Relaxed structures: F-43m InSb(110) on P-3m1 Sm2O2Se(01-11)

5 cells of InSb(110) on 5 of Sm2O2Se(01-11), with [1-1-2] along [1-213]; the film is strained by +1.7% and −1.1% in the plane and −0.3% along its normal. The learned potential PET-MAD placed the film on the substrate, for up to three pairs of terminations. DFT then relaxed up to 6 Å on each side of the interface, with the rest of the substrate held and the rest of the film rigid, and the same atoms of each slab alone.

The strained slab of F-43m InSb(110) alone (50 In and 50 Sb atoms), relaxed in r2SCAN+rVV10:
100
Lattice="-1.9634 7.7195 0 -17.6706 -7.7195 0 0 0 34.56" pbc="T T F"
Sb -10.177 -3.628 6.67
Sb -14.496 -2.086 6.669
Sb -18.813 -0.545 6.668
Sb -3.496 1.001 6.669
Sb -7.817 2.548 6.672
In -7.546 -3.096 7.499
In -11.866 -1.552 7.499
In -16.184 -0.009 7.499
In -0.866 1.534 7.498
In -5.185 3.078 7.498
In -15.014 -3.365 9.156
In -4.018 -0.277 9.156
In -8.339 1.266 9.157
In -12.658 2.811 9.156
In -1.662 5.898 9.156
Sb -13.426 -5.703 9.263
Sb -17.745 -4.16 9.262
Sb -6.75 -1.072 9.263
Sb -11.071 0.472 9.263
Sb -4.394 5.104 9.263
Sb -10.11 -3.438 11.527
In -7.381 -2.654 11.526
Sb -14.429 -1.894 11.527
In -11.7 -1.11 11.526
Sb -18.749 -0.35 11.527
In -16.02 0.434 11.526
Sb -3.434 1.193 11.527
In -0.705 1.978 11.526
Sb -7.753 2.737 11.527
In -5.025 3.522 11.526
Sb -13.447 -5.754 13.828
Sb -17.767 -4.21 13.828
In -15.038 -3.426 13.827
Sb -6.772 -1.122 13.828
In -4.043 -0.338 13.827
Sb -11.091 0.421 13.828
In -8.362 1.206 13.827
In -12.682 2.75 13.827
Sb -4.416 5.053 13.828
In -1.687 5.838 13.827
Sb -10.11 -3.438 16.129
In -7.381 -2.654 16.128
Sb -14.429 -1.894 16.129
In -11.7 -1.11 16.128
Sb -18.749 -0.35 16.129
In -16.02 0.434 16.128
Sb -3.434 1.193 16.129
In -0.705 1.978 16.128
Sb -7.753 2.737 16.129
In -5.025 3.522 16.128
Sb -13.447 -5.754 18.429
Sb -17.767 -4.21 18.429
In -15.038 -3.426 18.429
Sb -6.772 -1.122 18.429
In -4.043 -0.338 18.429
Sb -11.091 0.421 18.429
In -8.362 1.206 18.429
In -12.682 2.75 18.429
Sb -4.416 5.053 18.429
In -1.687 5.838 18.429
Sb -10.11 -3.438 20.73
In -7.381 -2.654 20.729
Sb -14.429 -1.894 20.73
In -11.7 -1.11 20.729
Sb -18.749 -0.35 20.73
In -16.02 0.434 20.729
Sb -3.434 1.193 20.73
In -0.705 1.978 20.729
Sb -7.753 2.737 20.73
In -5.025 3.522 20.729
Sb -13.447 -5.754 23.031
Sb -17.767 -4.21 23.031
In -15.038 -3.426 23.03
Sb -6.772 -1.122 23.031
In -4.043 -0.338 23.03
Sb -11.091 0.421 23.031
In -8.362 1.206 23.03
In -12.682 2.75 23.03
Sb -4.416 5.053 23.031
In -1.687 5.838 23.03
Sb -10.095 -3.394 25.302
Sb -14.414 -1.85 25.302
Sb -18.733 -0.306 25.302
Sb -3.419 1.238 25.302
Sb -7.739 2.782 25.302
In -7.364 -2.607 25.388
In -11.684 -1.063 25.388
In -16.003 0.481 25.388
In -0.689 2.025 25.388
In -5.008 3.569 25.388
In -15.196 -3.875 27.058
In -4.201 -0.787 27.058
In -8.52 0.757 27.058
In -12.84 2.3 27.058
In -1.845 5.388 27.058
Sb -17.824 -4.4 27.875
Sb -6.829 -1.312 27.875
Sb -11.149 0.232 27.875
Sb -15.468 1.776 27.875
Sb -4.473 4.864 27.875
